Relaxed structures: F-43m InP(110) on R-3m Ba3Nb2O8(01-12)

2 cells of InP(110) on 1 of Ba3Nb2O8(01-12), with [001] along [2-1-10]; the film is strained by +2.0% and −4.9% in the plane and +0.4% along its normal. The learned potential PET-MAD placed the film on the substrate, for up to three pairs of terminations. DFT then relaxed up to 6 Å on each side of the interface, with the rest of the substrate held and the rest of the film rigid, and the same atoms of each slab alone.

The strained slab of F-43m InP(110) alone (22 In and 22 P atoms), relaxed in r2SCAN+rVV10:
44
Lattice="6.0061 0 0 0 7.9162 0 0 0 34.56" pbc="T T F"
P 1.073 2.022 6.587
P 1.073 5.981 6.587
In 2.388 0.043 7.29
In 2.388 4.002 7.29
In 5.822 2.022 8.819
In 5.822 5.98 8.819
P 4.261 0.043 8.951
P 4.261 4 8.951
In 2.792 0.043 11.043
P 1.226 2.022 10.981
In 2.792 4.001 11.043
P 1.226 5.98 10.981
P 4.262 0.042 13.1
In 5.819 2.019 13.1
P 4.262 4 13.1
In 5.819 5.978 13.1
In 2.816 0.041 15.19
P 1.259 2.021 15.19
In 2.816 3.999 15.19
P 1.259 5.979 15.19
P 4.262 0.042 17.28
In 5.819 2.019 17.28
P 4.262 4 17.28
In 5.819 5.978 17.28
In 2.816 0.041 19.371
P 1.259 2.021 19.371
In 2.816 3.999 19.371
P 1.259 5.979 19.371
P 4.262 0.042 21.461
In 5.819 2.019 21.461
P 4.262 4 21.461
In 5.819 5.978 21.461
In 2.793 0.044 23.51
In 2.793 4.002 23.51
P 1.228 2.022 23.575
P 1.228 5.98 23.575
P 4.256 0.043 25.607
P 4.256 4.001 25.607
In 5.811 2.022 25.727
In 5.811 5.98 25.727
In 2.391 0.045 27.263
In 2.391 4.003 27.263
P 1.083 2.023 27.96
P 1.083 5.981 27.96
